Relaxed structures: Pmc21 AlGaN2(100) [wurtzite (11-20)] on I-4 ZnGa2S4(100)

2 cells of AlGaN2(100) on 1 of ZnGa2S4(100), with [001] along [010]; the film is strained by +3.8% and −4.9% in the plane and +1.0% along its normal. The learned potential PET-MAD placed the film on the substrate, for up to three pairs of terminations. DFT then relaxed up to 6 Å on each side of the interface, with the rest of the substrate held and the rest of the film rigid, and the same atoms of each slab alone.

The interface (24 Al, 38 Ga, 48 N, 28 S and 7 Zn atoms), relaxed in r2SCAN+rVV10:
145
Lattice="5.2788 0 0 0 10.3367 0 0 0 51.2" pbc="T T F"
S 1.373 1.212 6.788
S 3.924 3.956 6.901
Ga 2.604 2.518 8.029
Zn 0.304 0.399 8.512
Ga 4.95 4.748 8.624
S 3.95 6.545 9.541
S 3.9 1.396 9.648
S 1.371 3.785 9.633
S 1.383 8.983 9.585
Ga 0.016 7.769 10.941
Ga 2.666 10.332 10.932
Zn 2.616 5.214 10.967
S 1.312 1.339 12.205
S 4.01 3.832 12.244
S 1.33 6.544 12.34
S 3.907 8.981 12.278
Zn 0 0 13.583
Ga 2.639 2.584 13.583
Ga 0 5.168 13.583
S 3.942 6.524 14.843
S 1.26 3.813 14.92
S 1.38 8.981 14.886
S 3.976 1.356 14.963
Ga 2.639 0 16.223
Zn 2.639 5.168 16.223
Ga 0 7.753 16.223
S 1.302 1.356 17.482
S 4.019 3.813 17.525
S 1.337 6.524 17.602
S 3.899 8.981 17.56
Zn 0 0 18.862
Ga 2.639 2.584 18.862
Ga 0 5.168 18.862
S 3.926 6.531 20.123
S 1.334 8.89 20.139
S 4.013 1.345 20.214
S 1.286 3.862 20.204
Ga 2.685 10.224 21.351
Zn 2.522 5.318 21.608
Ga 0.001 7.652 21.556
S 1.467 1.411 22.481
S 4.076 4.04 22.742
S 3.867 8.926 22.817
S 1.188 6.541 23.13
Zn 5.169 0.288 23.532
Ga 2.759 2.661 23.906
Ga 5.081 5.048 24.533
S 4.052 1.335 25.088
S 1.401 3.667 25.343
N 4.319 5.339 26.26
Al 2.554 5.058 26.796
N 1.753 6.657 27.022
Al 0.029 1.122 27.057
N 1.824 1.181 27.1
Al 5.26 6.628 27.121
N 4.523 9.799 27.129
Al 2.736 9.995 27.265
Ga 2.631 2.2 28.464
N 4.635 2.179 28.508
N 2.078 4.071 28.463
Ga 0.145 3.89 28.619
Ga 2.582 7.335 28.592
N 4.553 7.263 28.679
Ga 0.001 9.074 28.665
N 1.968 9.12 28.713
Al 2.668 4.786 30.141
N 4.595 4.759 30.129
Al 0.013 1.36 30.16
N 1.935 1.395 30.163
Al 0.009 6.495 30.209
N 1.911 6.479 30.212
Al 2.638 9.988 30.223
N 4.555 9.99 30.226
N 2.028 4.008 31.749
Ga 2.668 2.195 31.759
N 4.659 2.15 31.76
Ga 0.042 3.947 31.774
N 4.642 7.305 31.776
Ga 2.654 7.357 31.763
Ga 0.018 9.124 31.779
N 2.001 9.17 31.79
Al 0.016 1.356 33.355
N 1.934 1.351 33.356
Al 2.654 4.795 33.356
N 4.572 4.801 33.355
Al 0.016 6.524 33.355
N 1.934 6.519 33.356
Al 2.654 9.963 33.356
N 4.572 9.969 33.355
Ga 2.669 2.193 34.943
N 4.657 2.152 34.942
Ga 0.029 3.958 34.942
N 2.016 3.999 34.943
N 4.657 7.321 34.942
Ga 2.669 7.362 34.943
Ga 0.029 9.127 34.942
N 2.016 9.168 34.943
Al 0.016 1.356 36.529
N 1.934 1.351 36.53
Al 2.654 4.795 36.53
N 4.572 4.801 36.529
Al 0.016 6.524 36.529
N 1.934 6.519 36.53
Al 2.654 9.963 36.53
N 4.572 9.969 36.529
Ga 2.669 2.193 38.117
N 4.657 2.152 38.116
Ga 0.029 3.958 38.116
N 2.016 3.999 38.117
N 4.657 7.321 38.116
Ga 2.669 7.362 38.117
Ga 0.029 9.127 38.116
N 2.016 9.168 38.117
N 1.939 1.347 39.699
Al 0.021 1.355 39.697
Al 2.658 4.795 39.698
N 4.577 4.804 39.699
Al 0.021 6.523 39.697
N 1.939 6.516 39.699
Al 2.658 9.964 39.698
N 4.577 9.972 39.699
N 4.659 2.138 41.287
Ga 2.67 2.2 41.267
Ga 0.03 3.95 41.266
N 2.019 4.012 41.288
N 4.659 7.306 41.287
Ga 2.67 7.369 41.267
Ga 0.03 9.118 41.266
N 2.019 9.181 41.288
Al 0.012 1.333 42.9
N 1.929 1.353 42.877
Al 2.65 4.816 42.899
N 4.568 4.795 42.877
Al 0.012 6.502 42.9
N 1.929 6.522 42.877
Al 2.65 9.984 42.899
N 4.568 9.964 42.877
Ga 2.803 2.357 44.263
Ga 0.164 3.792 44.264
Ga 2.803 7.525 44.263
Ga 0.164 8.961 44.264
N 4.62 2.144 44.433
N 1.981 4.005 44.434
N 4.62 7.312 44.433
N 1.981 9.173 44.434

The strained slab of Pmc21 AlGaN2(100) [wurtzite (11-20)] alone (24 Al, 24 Ga and 48 N atoms), relaxed in r2SCAN+rVV10:
96
Lattice="5.2788 0 0 0 10.3367 0 0 0 30.72" pbc="T T F"
N 1.908 1.356 6.632
N 4.547 4.808 6.631
N 1.908 6.524 6.632
N 4.547 9.976 6.632
Al 0.135 1.197 6.84
Al 2.774 4.966 6.841
Al 0.135 6.365 6.841
Al 2.774 10.135 6.841
Ga 2.654 2.211 8.186
N 4.647 2.154 8.238
Ga 0.014 3.952 8.186
N 2.008 4.009 8.238
N 4.647 7.323 8.238
Ga 2.654 7.38 8.187
Ga 0.014 9.12 8.186
N 2.008 9.177 8.238
Al 0.019 1.357 9.838
N 1.939 1.361 9.818
Al 2.658 4.805 9.838
N 4.579 4.802 9.818
Al 0.018 6.526 9.838
N 1.939 6.529 9.818
Al 2.658 9.974 9.838
N 4.578 9.97 9.817
Ga 2.667 2.199 11.406
N 4.654 2.153 11.413
Ga 0.027 3.964 11.405
N 2.015 4.01 11.413
N 4.655 7.322 11.413
Ga 2.667 7.367 11.406
Ga 0.027 9.133 11.405
N 2.015 9.178 11.413
Al 0.021 1.362 12.995
N 1.939 1.356 12.996
Al 2.658 4.8 12.996
N 4.576 4.807 12.995
Al 0.021 6.53 12.995
N 1.939 6.525 12.996
Al 2.658 9.969 12.996
N 4.576 9.975 12.995
Ga 2.673 2.199 14.583
N 4.661 2.158 14.582
Ga 0.034 3.964 14.582
N 2.021 4.005 14.583
N 4.661 7.326 14.582
Ga 2.673 7.367 14.583
Ga 0.034 9.132 14.582
N 2.021 9.173 14.583
Al 0.021 1.362 16.169
N 1.939 1.356 16.17
Al 2.658 4.8 16.17
N 4.576 4.807 16.169
Al 0.021 6.53 16.169
N 1.939 6.525 16.17
Al 2.658 9.969 16.17
N 4.576 9.975 16.169
Ga 2.673 2.199 17.757
N 4.661 2.158 17.756
Ga 0.034 3.964 17.756
N 2.021 4.005 17.757
N 4.661 7.326 17.756
Ga 2.673 7.367 17.757
Ga 0.034 9.132 17.756
N 2.021 9.173 17.757
Al 0.025 1.361 19.337
N 1.944 1.353 19.339
Al 2.663 4.801 19.338
N 4.581 4.81 19.339
Al 0.025 6.529 19.337
N 1.944 6.521 19.339
Al 2.663 9.969 19.338
N 4.581 9.978 19.339
N 4.663 2.143 20.928
Ga 2.674 2.206 20.907
Ga 0.034 3.956 20.906
N 2.023 4.018 20.928
N 4.663 7.312 20.928
Ga 2.674 7.374 20.907
Ga 0.034 9.124 20.906
N 2.023 9.186 20.928
Al 0.017 1.339 22.54
N 1.934 1.359 22.517
Al 2.655 4.821 22.539
N 4.572 4.801 22.517
Al 0.017 6.508 22.54
N 1.934 6.527 22.517
Al 2.655 9.989 22.539
N 4.572 9.97 22.517
Ga 2.807 2.362 23.904
Ga 0.168 3.798 23.904
Ga 2.807 7.531 23.904
Ga 0.168 8.966 23.904
N 4.625 2.15 24.073
N 1.986 4.011 24.074
N 4.625 7.318 24.073
N 1.986 9.179 24.074

The interface (24 Al, 38 Ga, 48 N, 28 S and 7 Zn atoms), relaxed in r2SCAN+rVV10:
145
Lattice="5.2788 0 0 0 10.3367 0 0 0 51.2" pbc="T T F"
S 1.373 1.212 6.512
S 3.924 3.956 6.624
Ga 2.604 2.518 7.752
Zn 0.304 0.399 8.235
Ga 4.95 4.748 8.347
S 3.95 6.545 9.265
S 1.383 8.983 9.308
S 3.9 1.396 9.371
S 1.371 3.785 9.356
Zn 2.616 5.214 10.69
Ga 0.016 7.769 10.664
Ga 2.666 10.332 10.655
S 1.312 1.339 11.928
S 4.01 3.832 11.968
S 3.907 8.981 12.001
S 1.33 6.544 12.063
Zn 0 0 13.307
Ga 2.639 2.584 13.307
Ga 0 5.168 13.307
S 1.26 3.813 14.644
S 3.942 6.524 14.566
S 1.38 8.981 14.609
S 3.976 1.356 14.686
Ga 2.639 0 15.946
Zn 2.639 5.168 15.946
Ga 0 7.753 15.946
S 1.302 1.356 17.206
S 4.019 3.813 17.249
S 1.337 6.524 17.326
S 3.899 8.981 17.283
Zn 0 0 18.585
Ga 2.639 2.584 18.585
Ga 0 5.168 18.585
S 3.944 6.567 19.809
S 1.263 3.827 19.924
S 1.376 8.977 19.884
S 3.971 1.333 19.968
Zn 2.641 5.246 21.185
Ga 5.272 7.763 21.219
Ga 2.639 10.305 21.234
S 3.922 3.77 22.416
S 1.387 1.28 22.575
S 1.304 6.554 22.622
S 3.885 8.94 22.608
Ga 0.24 4.768 23.526
Zn 5.008 0.229 23.769
Ga 2.692 2.505 24.043
S 1.598 4.137 25.098
S 4.273 1.639 25.296
N 1.31 0.806 27.226
N 3.914 4.239 27.246
Ga 3.177 0.662 27.278
N 1.272 6.091 27.313
N 3.946 9.287 27.276
Ga 0.486 4.391 27.375
Ga 3.098 5.885 27.475
Ga 0.488 9.5 27.464
Al 0.631 1.659 28.755
N 3.987 1.653 28.767
N 1.34 3.378 28.781
Al 3.262 3.365 28.768
Al 3.264 8.545 28.827
N 3.982 6.838 28.875
Al 0.611 6.853 28.853
N 1.356 8.548 28.874
Ga 3.25 0.83 30.392
N 1.255 0.891 30.399
Ga 0.601 4.209 30.41
N 3.887 4.151 30.402
N 1.25 6.023 30.44
Ga 0.604 9.416 30.449
N 3.898 9.354 30.43
Ga 3.236 5.966 30.451
Al 0.615 1.659 31.996
N 3.975 1.66 31.997
N 1.335 3.377 32.001
Al 3.254 3.378 31.998
Al 0.611 6.823 32.011
N 3.973 6.835 32.012
N 1.336 8.545 32.012
Al 3.253 8.559 32.004
Ga 3.241 0.819 33.589
N 1.254 0.86 33.59
Ga 0.601 4.222 33.59
N 3.892 4.181 33.589
N 1.254 6.028 33.59
Ga 3.241 5.987 33.589
N 3.892 9.35 33.589
Ga 0.601 9.391 33.59
Al 0.616 1.655 35.176
N 3.977 1.662 35.175
N 1.336 3.38 35.176
Al 3.254 3.385 35.175
Al 0.616 6.824 35.176
N 3.977 6.83 35.175
N 1.336 8.548 35.176
Al 3.254 8.553 35.175
Ga 3.241 0.819 36.763
N 1.254 0.86 36.764
Ga 0.601 4.222 36.764
N 3.892 4.181 36.762
N 1.254 6.028 36.764
Ga 3.241 5.987 36.763
N 3.892 9.35 36.762
Ga 0.601 9.391 36.764
N 3.977 1.662 38.349
Al 3.254 3.385 38.349
N 3.977 6.83 38.349
Al 3.254 8.553 38.349
Al 0.616 1.655 38.35
N 1.336 3.38 38.35
Al 0.616 6.824 38.35
N 1.336 8.548 38.35
Ga 3.247 0.817 39.935
N 1.262 0.863 39.931
Ga 0.607 4.224 39.935
N 3.901 4.177 39.931
N 1.262 6.032 39.931
Ga 3.247 5.985 39.935
N 3.901 9.345 39.931
Ga 0.607 9.393 39.935
Al 0.616 1.659 41.501
N 3.973 1.657 41.523
N 1.332 3.383 41.523
Al 3.254 3.38 41.5
Al 0.616 6.827 41.501
N 3.973 6.826 41.523
Al 3.254 8.549 41.5
N 1.332 8.551 41.523
N 1.27 0.856 43.101
N 3.909 4.184 43.1
N 1.27 6.025 43.101
N 3.909 9.352 43.1
Ga 3.259 0.808 43.151
Ga 0.621 4.233 43.15
Ga 3.259 5.976 43.151
Ga 0.621 9.401 43.15
Al 0.504 1.817 44.488
Al 3.143 3.222 44.486
Al 0.504 6.985 44.488
Al 3.143 8.39 44.486
N 4.012 1.666 44.698
N 1.373 3.372 44.697
N 4.012 6.835 44.698
N 1.373 8.54 44.697

The strained slab of Pmc21 AlGaN2(100) [wurtzite (11-20)] alone (24 Al, 24 Ga and 48 N atoms), relaxed in r2SCAN+rVV10:
96
Lattice="5.2788 0 0 0 10.3367 0 0 0 30.72" pbc="T T F"
N 1.294 0.862 6.644
N 3.934 4.184 6.643
N 1.294 6.03 6.644
N 3.934 9.353 6.644
Ga 3.116 0.665 6.802
Ga 0.476 4.38 6.802
Ga 3.116 5.834 6.802
Ga 0.476 9.549 6.802
Al 0.624 1.675 8.174
N 3.988 1.665 8.198
N 1.349 3.381 8.198
Al 3.263 3.371 8.174
Al 0.623 6.843 8.174
N 3.987 6.834 8.198
N 1.348 8.549 8.198
Al 3.263 8.54 8.174
Ga 3.243 0.816 9.803
N 1.254 0.876 9.794
Ga 0.603 4.23 9.804
N 3.892 4.171 9.794
N 1.254 6.043 9.794
Ga 3.243 5.984 9.804
N 3.893 9.339 9.794
Ga 0.604 9.399 9.804
Al 0.616 1.659 11.378
N 3.977 1.667 11.38
N 1.337 3.379 11.381
Al 3.255 3.387 11.377
Al 0.616 6.827 11.378
N 3.977 6.836 11.381
N 1.337 8.547 11.381
Al 3.255 8.556 11.377
Ga 3.243 0.822 12.964
N 1.256 0.863 12.965
Ga 0.604 4.225 12.965
N 3.894 4.184 12.963
N 1.256 6.031 12.965
Ga 3.243 5.99 12.964
Ga 0.604 9.393 12.965
N 3.894 9.352 12.963
Al 0.619 1.658 14.551
N 3.979 1.665 14.55
N 1.338 3.383 14.551
Al 3.256 3.388 14.551
Al 0.619 6.827 14.551
N 3.979 6.833 14.55
N 1.338 8.551 14.551
Al 3.256 8.556 14.551
Ga 3.243 0.822 16.137
N 1.256 0.863 16.138
Ga 0.604 4.225 16.138
N 3.894 4.184 16.137
N 1.256 6.031 16.138
Ga 3.243 5.99 16.137
Ga 0.604 9.393 16.138
N 3.894 9.352 16.137
Al 0.619 1.658 17.725
N 3.979 1.665 17.724
N 1.338 3.383 17.725
Al 3.256 3.388 17.724
Al 0.619 6.827 17.725
N 3.979 6.833 17.724
N 1.338 8.551 17.725
Al 3.256 8.556 17.724
Ga 3.249 0.82 19.309
N 1.265 0.866 19.306
Ga 0.609 4.227 19.31
N 3.903 4.18 19.306
N 1.265 6.035 19.306
Ga 3.249 5.988 19.309
N 3.903 9.348 19.306
Ga 0.609 9.396 19.31
Al 0.618 1.662 20.876
N 3.975 1.66 20.898
N 1.334 3.386 20.898
Al 3.256 3.383 20.875
Al 0.618 6.83 20.876
N 3.975 6.829 20.898
N 1.334 8.554 20.898
Al 3.256 8.552 20.875
Ga 3.261 0.811 22.526
N 1.272 0.859 22.476
Ga 0.623 4.236 22.525
N 3.912 4.187 22.475
N 1.272 6.028 22.476
Ga 3.261 5.979 22.526
Ga 0.623 9.404 22.525
N 3.912 9.355 22.475
Al 0.507 1.819 23.863
Al 3.145 3.225 23.861
Al 0.507 6.988 23.863
Al 3.145 8.393 23.861
N 4.014 1.669 24.073
N 1.375 3.375 24.072
N 4.014 6.838 24.073
N 1.375 8.543 24.072
